Relaxed structures: P4/mmm Sr2Nb5O9(001) on I-4 Cu2ZnSnSe4(100)

4 cells of Sr2Nb5O9(001) on 1 of Cu2ZnSnSe4(100), with [110] along [010]; the film is strained by −3.0% and −3.2% in the plane and +2.0% along its normal. The learned potential PET-MAD placed the film on the substrate, for up to three pairs of terminations. DFT then relaxed up to 6 Å on each side of the interface, with the rest of the substrate held and the rest of the film rigid, and the same atoms of each slab alone.

The interface (16 Cu, 20 Nb, 36 O, 32 Se, 8 Sn, 8 Sr and 8 Zn atoms), relaxed in r2SCAN+rVV10:
128
Lattice="5.6784 0 0 0 11.3305 0 0 0 50.4" pbc="T T F"
Se 1.311 4.441 7.41
Se 4.395 1.289 7.487
Sn 0.035 2.936 8.873
Cu 2.566 5.009 9.2
Zn 3.072 0.709 9.258
Cu 0.001 8.505 10.109
Se 1.52 6.89 10.405
Se 4.139 10.083 10.45
Se 1.338 1.431 10.642
Se 4.228 4.235 10.61
Cu 2.819 2.809 11.943
Cu 5.63 11.252 11.944
Zn 5.675 5.664 11.95
Sn 2.82 8.485 11.985
Se 4.205 1.359 13.291
Se 1.518 4.307 13.336
Se 1.321 9.972 13.443
Se 4.312 7.024 13.488
Zn 2.839 0 14.809
Sn 0 2.833 14.809
Cu 2.839 5.665 14.809
Cu 0 8.498 14.809
Se 1.366 7.024 16.131
Se 4.357 9.972 16.175
Se 1.473 1.359 16.327
Se 4.161 4.307 16.282
Cu 0 0 17.648
Cu 2.839 2.833 17.648
Zn 0 5.665 17.648
Sn 2.839 8.498 17.648
Se 4.205 1.359 18.97
Se 1.518 4.307 19.015
Se 1.321 9.972 19.121
Se 4.312 7.024 19.166
Zn 2.839 0 20.488
Sn 0 2.833 20.488
Cu 2.839 5.665 20.488
Cu 0 8.498 20.488
Se 1.366 7.024 21.809
Se 4.357 9.972 21.854
Se 1.473 1.359 22.005
Se 4.161 4.307 21.96
Cu 0 0 23.327
Cu 2.839 2.833 23.327
Zn 0 5.665 23.327
Sn 2.839 8.498 23.327
Se 4.205 1.359 24.648
Se 1.518 4.307 24.693
Se 4.323 7.037 24.846
Se 1.32 9.976 24.789
Sn 0.006 2.81 26.132
Cu 2.796 5.725 26.172
Cu 5.637 8.568 26.185
Zn 2.854 11.301 26.168
Se 1.447 7.197 27.507
Se 4.247 4.385 27.598
Se 4.24 9.909 27.577
Se 1.495 1.371 27.688
Cu 0.372 10.87 28.631
Cu 2.514 3.259 28.664
Zn 0.486 5.412 28.687
Sn 3.193 8.163 29.292
Se 1.51 9.91 30.41
Se 1.461 4.27 30.485
Sr 2.924 5.842 32.623
Sr 2.902 0.086 32.673
Sr 5.641 2.842 32.7
Sr 5.644 8.556 32.664
O 5.414 0.284 32.84
O 3.109 2.593 32.841
O 5.41 6.018 32.839
O 3.112 8.343 32.855
O 1.612 4.504 34.487
O 1.609 10.169 34.537
Nb 5.666 0.078 34.715
O 1.225 1.689 34.732
Nb 2.853 2.891 34.693
O 4.465 4.126 34.724
Nb 5.672 5.746 34.694
O 1.235 7.355 34.737
Nb 2.854 8.551 34.721
O 4.461 9.795 34.769
O 4.077 1.295 35.033
O 4.07 6.958 35.032
O 2.759 3.009 36.696
O 0.115 5.649 36.697
O 2.758 8.668 36.714
O 0.118 11.323 36.709
Sr 5.665 2.885 36.826
Sr 5.669 8.547 36.83
Sr 2.805 0.033 36.854
Sr 2.806 5.693 36.853
O 1.416 1.474 38.696
O 4.255 1.475 38.694
O 1.416 4.307 38.694
O 4.255 4.307 38.696
O 1.416 7.14 38.696
O 4.255 7.14 38.694
O 1.416 9.973 38.694
O 4.255 9.972 38.696
Nb 5.675 0.058 38.82
Nb 2.836 2.891 38.82
Nb 5.675 5.723 38.82
Nb 2.836 8.556 38.82
O 2.835 0.058 40.724
O 5.675 2.89 40.724
O 2.835 5.723 40.724
O 5.675 8.556 40.724
Nb 1.416 1.477 40.9
Nb 4.258 1.472 40.898
Nb 1.419 4.304 40.898
Nb 4.255 4.309 40.9
Nb 1.416 7.142 40.9
Nb 4.258 7.137 40.898
Nb 1.419 9.969 40.898
Nb 4.255 9.975 40.9
Nb 5.677 0.065 42.885
Nb 2.837 2.898 42.885
Nb 5.677 5.731 42.885
Nb 2.837 8.563 42.885
O 1.413 1.482 42.995
O 4.257 1.479 42.994
O 1.418 4.312 42.994
O 4.252 4.315 42.995
O 1.413 7.147 42.995
O 4.257 7.144 42.994
O 1.418 9.977 42.994
O 4.252 9.98 42.995

The slab of I-4 Cu2ZnSnSe4(100) alone (16 Cu, 32 Se, 8 Sn and 8 Zn atoms), relaxed in r2SCAN+rVV10:
64
Lattice="5.6784 0 0 0 11.3305 0 0 0 38.4" pbc="T T F"
Se 1.311 4.441 7.548
Se 4.395 1.289 7.626
Sn 0.035 2.936 9.011
Cu 2.566 5.009 9.338
Zn 3.072 0.709 9.396
Cu 0.001 8.505 10.248
Se 1.52 6.89 10.544
Se 4.139 10.083 10.588
Se 4.228 4.235 10.748
Se 1.338 1.431 10.78
Cu 2.819 2.809 12.081
Zn 5.675 5.664 12.089
Sn 2.82 8.485 12.123
Cu 5.63 11.252 12.082
Se 4.205 1.359 13.43
Se 1.518 4.307 13.475
Se 4.312 7.024 13.626
Se 1.321 9.972 13.581
Zn 2.839 0 14.947
Sn 0 2.833 14.947
Cu 2.839 5.665 14.947
Cu 0 8.498 14.947
Se 1.366 7.024 16.269
Se 4.357 9.972 16.314
Se 4.161 4.307 16.42
Se 1.473 1.359 16.465
Cu 0 0 17.787
Cu 2.839 2.833 17.787
Zn 0 5.665 17.787
Sn 2.839 8.498 17.787
Se 4.205 1.359 19.108
Se 1.518 4.307 19.153
Se 4.312 7.024 19.304
Se 1.321 9.972 19.26
Zn 2.839 0 20.626
Sn 0 2.833 20.626
Cu 2.839 5.665 20.626
Cu 0 8.498 20.626
Se 1.366 7.024 21.948
Se 4.357 9.972 21.992
Se 1.473 1.359 22.144
Se 4.161 4.307 22.099
Cu 0 0 23.465
Cu 2.839 2.833 23.465
Zn 0 5.665 23.465
Sn 2.839 8.498 23.465
Se 4.205 1.359 24.787
Se 1.518 4.307 24.831
Se 1.318 9.97 24.935
Se 4.312 7.011 24.982
Zn 2.836 0 26.327
Sn 0.037 2.802 26.279
Cu 2.897 5.571 26.333
Cu 0.029 8.459 26.323
Se 1.514 7.093 27.626
Se 4.274 9.868 27.647
Se 4.378 4.39 27.823
Se 1.303 1.205 27.888
Cu 2.815 2.831 28.173
Zn 5.439 6.361 28.98
Cu 0.249 10.628 29.051
Sn 2.793 8.595 29.404
Se 4.138 6.961 30.766
Se 1.54 10.149 30.845

The strained slab of P4/mmm Sr2Nb5O9(001) alone (20 Nb, 36 O and 8 Sr atoms), relaxed in r2SCAN+rVV10:
64
Lattice="5.6784 0 0 0 11.3305 0 0 0 24" pbc="T T F"
O 5.512 0.175 6.902
O 3.001 2.697 6.898
O 5.504 5.877 6.898
O 3.001 8.397 6.902
Sr 2.942 0.13 7
Sr 5.624 2.819 6.995
Sr 2.941 5.822 6.995
Sr 5.628 8.508 7
O 1.613 4.487 8.699
O 1.617 10.155 8.726
Nb 0.006 0.046 8.872
O 1.221 1.666 8.857
Nb 2.84 2.883 8.861
O 4.463 4.096 8.855
Nb 0.006 5.711 8.861
O 1.225 7.331 8.855
Nb 2.842 8.548 8.872
O 4.466 9.76 8.877
O 4.057 1.256 9.014
O 4.054 6.922 9.016
O 0.066 0.002 10.842
O 2.791 2.941 10.835
O 0.066 5.662 10.835
O 2.79 8.601 10.843
Sr 5.673 2.871 11.045
Sr 5.674 8.534 11.046
Sr 2.832 0.037 11.055
Sr 2.832 5.701 11.055
O 1.419 1.459 12.834
O 4.259 1.46 12.833
O 1.419 4.292 12.833
O 4.258 4.292 12.834
O 1.419 7.125 12.834
O 4.259 7.125 12.833
O 1.419 9.957 12.833
O 4.258 9.957 12.834
Nb 0 0.043 12.958
Nb 2.84 2.876 12.958
Nb 0 5.708 12.958
Nb 2.84 8.541 12.958
O 2.839 0.043 14.863
O 0 2.875 14.863
O 2.839 5.708 14.863
O 0 8.54 14.863
Nb 1.42 1.462 15.038
Nb 4.262 1.456 15.036
Nb 1.423 4.289 15.036
Nb 4.259 4.294 15.038
Nb 1.42 7.127 15.038
Nb 4.262 7.122 15.036
Nb 1.423 9.954 15.036
Nb 4.259 9.959 15.038
Nb 0.002 0.05 17.023
Nb 2.841 2.883 17.023
Nb 0.002 5.715 17.023
Nb 2.841 8.548 17.023
O 1.416 1.467 17.133
O 4.261 1.464 17.133
O 1.421 4.297 17.133
O 4.255 4.3 17.133
O 1.416 7.132 17.133
O 4.261 7.129 17.133
O 1.421 9.962 17.133
O 4.255 9.965 17.133

The interface (16 Cu, 20 Nb, 36 O, 32 Se, 8 Sn, 8 Sr and 8 Zn atoms), relaxed in r2SCAN+rVV10:
128
Lattice="5.6784 0 0 0 11.3305 0 0 0 50.4" pbc="T T F"
Se 0.955 10.595 7.565
Se 4.841 0.908 7.692
Sn 0.591 3.031 8.775
Zn 2.81 0.097 9.077
Cu 0.47 9.152 9.295
Cu 2.75 5.533 9.938
Se 1.232 7.155 10.36
Se 4.255 9.961 10.447
Se 4.369 4.069 10.471
Se 1.506 1.418 10.645
Cu 2.875 2.86 11.937
Zn 5.605 5.606 11.89
Sn 2.828 8.493 11.947
Cu 5.67 11.322 11.86
Se 4.205 1.359 13.239
Se 1.518 4.307 13.284
Se 4.312 7.024 13.435
Se 1.321 9.972 13.391
Zn 2.839 0 14.757
Sn 0 2.833 14.757
Cu 2.839 5.665 14.757
Cu 0 8.498 14.757
Se 1.366 7.024 16.078
Se 4.357 9.972 16.123
Se 4.161 4.307 16.23
Se 1.473 1.359 16.275
Cu 0 0 17.596
Cu 2.839 2.833 17.596
Zn 0 5.665 17.596
Sn 2.839 8.498 17.596
Se 4.205 1.359 18.918
Se 1.518 4.307 18.962
Se 4.312 7.024 19.114
Se 1.321 9.972 19.069
Zn 2.839 0 20.435
Sn 0 2.833 20.435
Cu 2.839 5.665 20.435
Cu 0 8.498 20.435
Se 1.366 7.024 21.757
Se 4.357 9.972 21.802
Se 4.161 4.307 21.908
Se 1.473 1.359 21.953
Cu 0 0 23.274
Cu 2.839 2.833 23.274
Zn 0 5.665 23.274
Sn 2.839 8.498 23.274
Se 4.205 1.359 24.596
Se 1.518 4.307 24.641
Se 4.326 7.046 24.777
Se 1.323 9.976 24.75
Sn 5.667 2.821 26.136
Cu 2.846 5.7 26.077
Zn 2.891 11.325 26.087
Cu 5.676 8.517 26.157
Se 1.352 7.007 27.402
Se 4.237 9.893 27.491
Se 4.136 4.345 27.554
Se 1.535 1.315 27.673
Cu 0.529 10.678 28.424
Cu 2.432 3.277 28.678
Zn 5.615 5.764 28.95
Sn 2.328 8.834 28.986
Se 4.077 7.279 30.194
Se 1.084 4.148 30.341
Sr 2.449 5.876 32.39
Sr 5.268 2.701 32.508
Sr 5.357 8.569 32.592
Sr 2.381 11.257 32.575
O 5.457 0.075 32.669
O 2.719 2.389 32.685
O 5.595 6.067 32.728
O 2.263 8.564 32.72
O 0.9 4.02 34.432
O 3.748 4.464 34.358
Nb 2.53 2.831 34.512
Nb 5.369 5.671 34.519
O 3.712 10.162 34.518
Nb 5.348 0.024 34.619
O 4.125 7.324 34.627
Nb 2.498 8.489 34.617
O 1.324 1.197 34.703
O 0.859 9.726 34.704
O 4.208 1.648 34.763
O 1.338 6.89 34.829
O 2.542 2.942 36.531
O 5.315 5.59 36.544
O 2.583 8.616 36.596
O 5.336 11.29 36.597
Sr 2.546 0.005 36.697
Sr 5.396 2.858 36.706
Sr 2.568 5.646 36.705
Sr 5.376 8.495 36.706
O 1.122 1.431 38.56
O 3.962 1.432 38.559
O 1.123 4.264 38.559
O 3.962 4.264 38.56
O 1.122 7.096 38.56
O 3.962 7.097 38.559
O 1.123 9.93 38.559
O 3.962 9.929 38.56
Nb 5.382 0.015 38.684
Nb 2.543 2.848 38.684
Nb 5.382 5.68 38.684
Nb 2.543 8.513 38.684
O 2.542 0.015 40.589
O 5.381 2.847 40.589
O 2.542 5.68 40.589
O 5.381 8.512 40.589
Nb 1.123 1.434 40.764
Nb 3.965 1.429 40.762
Nb 1.126 4.261 40.762
Nb 3.962 4.266 40.764
Nb 1.123 7.099 40.764
Nb 3.965 7.094 40.762
Nb 1.126 9.926 40.762
Nb 3.962 9.931 40.764
Nb 5.383 0.022 42.749
Nb 2.544 2.855 42.749
Nb 5.383 5.687 42.749
Nb 2.544 8.52 42.749
O 1.119 1.439 42.859
O 3.964 1.436 42.858
O 1.125 4.269 42.858
O 3.959 4.272 42.859
O 1.119 7.104 42.859
O 3.964 7.101 42.858
O 1.125 9.934 42.858
O 3.959 9.937 42.859

The slab of I-4 Cu2ZnSnSe4(100) alone (16 Cu, 32 Se, 8 Sn and 8 Zn atoms), relaxed in r2SCAN+rVV10:
64
Lattice="5.6784 0 0 0 11.3305 0 0 0 35.84" pbc="T T F"
Se 0.955 10.595 6.511
Se 4.841 0.908 6.638
Sn 0.591 3.031 7.721
Zn 2.81 0.097 8.023
Cu 0.47 9.152 8.242
Cu 2.75 5.533 8.884
Se 1.232 7.155 9.307
Se 4.369 4.069 9.417
Se 4.255 9.961 9.393
Se 1.506 1.418 9.591
Zn 5.605 5.606 10.836
Cu 5.67 11.322 10.806
Cu 2.875 2.86 10.883
Sn 2.828 8.493 10.894
Se 4.205 1.359 12.185
Se 1.518 4.307 12.23
Se 1.321 9.972 12.337
Se 4.312 7.024 12.382
Zn 2.839 0 13.703
Sn 0 2.833 13.703
Cu 2.839 5.665 13.703
Cu 0 8.498 13.703
Se 1.366 7.024 15.025
Se 4.357 9.972 15.069
Se 1.473 1.359 15.221
Se 4.161 4.307 15.176
Cu 0 0 16.542
Cu 2.839 2.833 16.542
Zn 0 5.665 16.542
Sn 2.839 8.498 16.542
Se 4.205 1.359 17.864
Se 1.518 4.307 17.909
Se 1.321 9.972 18.015
Se 4.312 7.024 18.06
Zn 2.839 0 19.382
Sn 0 2.833 19.382
Cu 2.839 5.665 19.382
Cu 0 8.498 19.382
Se 1.366 7.024 20.703
Se 4.357 9.972 20.748
Se 1.473 1.359 20.899
Se 4.161 4.307 20.855
Cu 0 0 22.221
Cu 2.839 2.833 22.221
Zn 0 5.665 22.221
Sn 2.839 8.498 22.221
Se 4.205 1.359 23.542
Se 1.518 4.307 23.587
Se 4.287 7.014 23.717
Se 1.359 10.035 23.7
Sn 0.028 2.8 25.049
Cu 5.63 8.571 24.966
Zn 2.938 0.004 25.122
Cu 2.855 5.648 25.096
Se 1.277 7.06 26.224
Se 4.239 4.295 26.521
Se 4.236 9.805 26.479
Se 1.584 1.452 26.691
Cu 0.463 10.825 27.272
Cu 2.353 3.492 27.676
Zn 5.613 5.853 27.848
Sn 2.195 8.803 27.932
Se 3.586 6.733 29.208
Se 1.827 5.018 29.309

The interface (16 Cu, 20 Nb, 36 O, 32 Se, 8 Sn, 8 Sr and 8 Zn atoms), relaxed in r2SCAN+rVV10:
128
Lattice="5.6784 0 0 0 11.3305 0 0 0 50.4" pbc="T T F"
Se 0.955 10.595 7.491
Se 4.841 0.908 7.618
Sn 0.591 3.031 8.701
Zn 2.81 0.097 9.003
Cu 0.47 9.152 9.221
Cu 2.75 5.533 9.864
Se 1.232 7.155 10.286
Se 4.369 4.069 10.397
Se 4.255 9.961 10.373
Se 1.506 1.418 10.571
Zn 5.605 5.606 11.816
Cu 5.67 11.322 11.786
Cu 2.875 2.86 11.863
Sn 2.828 8.493 11.874
Se 4.205 1.359 13.165
Se 1.518 4.307 13.21
Se 1.321 9.972 13.317
Se 4.312 7.024 13.361
Zn 2.839 0 14.683
Sn 0 2.833 14.683
Cu 2.839 5.665 14.683
Cu 0 8.498 14.683
Se 1.366 7.024 16.005
Se 4.357 9.972 16.049
Se 1.473 1.359 16.201
Se 4.161 4.307 16.156
Cu 0 0 17.522
Cu 2.839 2.833 17.522
Zn 0 5.665 17.522
Sn 2.839 8.498 17.522
Se 4.205 1.359 18.844
Se 1.518 4.307 18.889
Se 4.312 7.024 19.04
Se 1.321 9.972 18.995
Zn 2.839 0 20.361
Sn 0 2.833 20.361
Cu 2.839 5.665 20.361
Cu 0 8.498 20.361
Se 1.366 7.024 21.683
Se 4.357 9.972 21.728
Se 4.161 4.307 21.834
Se 1.473 1.359 21.879
Cu 0 0 23.201
Cu 2.839 2.833 23.201
Zn 0 5.665 23.201
Sn 2.839 8.498 23.201
Se 4.205 1.359 24.522
Se 1.518 4.307 24.567
Se 4.327 7.049 24.704
Se 1.33 9.992 24.674
Sn 0.008 2.808 26.047
Cu 2.839 5.706 26.01
Zn 2.917 11.303 26.03
Cu 5.647 8.555 26.063
Se 1.397 7.112 27.301
Se 4.197 4.366 27.458
Se 4.214 9.873 27.474
Se 1.517 1.287 27.599
Cu 0.476 10.694 28.426
Cu 2.507 3.198 28.486
Zn 5.596 5.93 28.774
Sn 2.296 8.874 29.044
Se 1.312 4.398 30.047
Se 4 7.161 30.114
Nb 1.279 4.37 32.501
O 2.709 0.124 32.675
O 5.546 0.134 32.694
O 2.703 2.975 32.734
O 5.545 5.764 32.736
Nb 4.12 7.202 32.704
O 2.686 8.605 32.723
O 5.528 8.618 32.742
Nb 1.279 10.023 32.732
Nb 4.119 1.549 32.775
O 5.562 2.966 32.793
O 2.675 5.764 32.837
Nb 2.706 0.13 34.743
Nb 5.539 0.129 34.761
Nb 2.717 2.943 34.818
Nb 5.539 2.956 34.843
Nb 5.524 5.795 34.819
Nb 2.696 8.617 34.795
Nb 5.539 8.616 34.808
O 1.284 1.541 34.901
O 4.12 4.371 34.899
Nb 2.699 5.783 34.866
O 1.278 7.197 34.902
O 4.119 10.038 34.902
Nb 4.119 1.534 36.864
Nb 1.28 4.374 36.872
Nb 4.118 7.202 36.867
Nb 1.28 10.038 36.863
O 2.7 0.121 36.979
O 5.54 0.123 36.987
O 2.698 2.953 37.019
O 5.544 2.951 37.041
O 5.538 5.788 37.023
O 2.703 8.623 37.005
O 5.533 8.624 37.016
O 2.696 5.789 37.063
Sr 1.285 1.546 38.797
Sr 4.124 4.378 38.797
Sr 1.285 7.211 38.797
Sr 4.124 10.044 38.797
O 4.113 1.533 38.997
O 1.274 4.365 38.997
O 4.113 7.198 38.997
O 1.274 10.031 38.997
O 2.697 0.123 40.988
O 5.541 0.126 40.986
Nb 4.12 1.541 40.975
O 2.702 2.959 40.986
O 5.536 2.956 40.988
Nb 1.281 4.374 40.975
O 2.697 5.789 40.988
O 5.541 5.791 40.986
Nb 4.12 7.207 40.975
O 2.702 8.624 40.986
O 5.536 8.621 40.988
Nb 1.281 10.039 40.975
Sr 1.289 1.55 42.731
Sr 4.128 4.383 42.731
Sr 1.289 7.215 42.731
Sr 4.128 10.048 42.731
O 4.108 1.524 42.977
O 1.268 4.357 42.977
O 4.108 7.189 42.977
O 1.268 10.022 42.977

The strained slab of P4/mmm Sr2Nb5O9(001) alone (20 Nb, 36 O and 8 Sr atoms), relaxed in r2SCAN+rVV10:
64
Lattice="5.6784 0 0 0 11.3305 0 0 0 24" pbc="T T F"
O 2.66 0.177 6.88
O 5.497 0.178 6.881
O 2.659 3.012 6.881
O 5.499 3.011 6.88
O 2.66 5.842 6.88
O 5.497 5.844 6.881
O 2.659 8.677 6.881
O 5.499 8.676 6.88
Nb 4.078 1.596 6.973
Nb 1.239 4.429 6.973
Nb 4.078 7.261 6.973
Nb 1.239 10.094 6.973
Nb 2.659 0.179 8.958
Nb 5.497 0.18 8.959
Nb 2.658 3.012 8.959
Nb 5.497 3.011 8.958
Nb 2.659 5.844 8.958
Nb 5.497 5.845 8.959
Nb 2.658 8.677 8.959
Nb 5.497 8.676 8.958
O 1.239 1.595 9.111
O 4.078 4.428 9.111
O 1.239 7.26 9.111
O 4.078 10.093 9.111
Nb 4.078 1.594 11.043
Nb 1.239 4.427 11.043
Nb 4.078 7.259 11.043
Nb 1.239 10.092 11.044
O 2.658 0.178 11.166
O 5.499 0.179 11.166
O 2.66 3.011 11.166
O 5.498 3.01 11.166
O 2.658 5.843 11.166
O 5.499 5.844 11.166
O 2.66 8.677 11.166
O 5.498 8.676 11.166
Sr 1.244 1.6 12.953
Sr 4.083 4.432 12.953
Sr 1.244 7.265 12.953
Sr 4.083 10.098 12.953
O 4.072 1.587 13.153
O 1.232 4.419 13.153
O 4.072 7.252 13.153
O 1.232 10.085 13.153
O 2.656 0.177 15.144
O 5.5 0.18 15.142
Nb 4.079 1.595 15.131
O 2.661 3.013 15.142
O 5.495 3.01 15.144
Nb 1.24 4.428 15.131
O 2.656 5.843 15.144
O 5.5 5.845 15.142
Nb 4.079 7.261 15.131
O 2.661 8.678 15.142
O 5.495 8.675 15.144
Nb 1.24 10.093 15.131
Sr 1.248 1.604 16.887
Sr 4.087 4.437 16.887
Sr 1.248 7.269 16.887
Sr 4.087 10.102 16.887
O 4.067 1.578 17.133
O 1.228 4.41 17.133
O 4.067 7.243 17.133
O 1.228 10.076 17.133
